Relaxed crystal structures

Co2VF6 (P42/mnm), relaxed in r2SCAN+U:
{"group": "P4_2/mnm", "cell": {"a": 4.728, "c": 9.611}, "sites": [["V", "2a", 0, 0, 0], ["Co", "4e", 0, 0, 0.3336], ["F", "4f", 0.3083, 0.3083, 0], ["F", "8j", 0.3024, 0.3024, 0.3318]]}

Co7GeF16 (Pm), relaxed in r2SCAN+U:
{"group": "Pm", "cell": {"a": 6.687, "b": 6.473, "c": 6.694, "beta": 90.75}, "sites": [["Co", "1a", 0, 0, 0], ["Co", "1a", 0.4928, 0, 0.4973], ["Co", "1b", 0.0012, 0.5, 0.0006], ["Co", "2c", 0.5037, 0.2464, 0.9926], ["Co", "2c", 0.9822, 0.2468, 0.5017], ["Ge", "1b", 0.4648, 0.5, 0.4947], ["F", "1a", 0.4994, 0, 0.1932], ["F", "1a", 0.5078, 0, 0.804], ["F", "1a", 0.9695, 0, 0.6981], ["F", "1a", 0.9757, 0, 0.3033], ["F", "1b", 0.5014, 0.5, 0.7967], ["F", "1b", 0.5172, 0.5, 0.1642], ["F", "1b", 0.9949, 0.5, 0.6952], ["F", "1b", 0.9989, 0.5, 0.3072], ["F", "2c", 0.1971, 0.2488, 0.0004], ["F", "2c", 0.2767, 0.214, 0.5185], ["F", "2c", 0.6817, 0.2517, 0.5019], ["F", "2c", 0.808, 0.251, 0.9976]]}
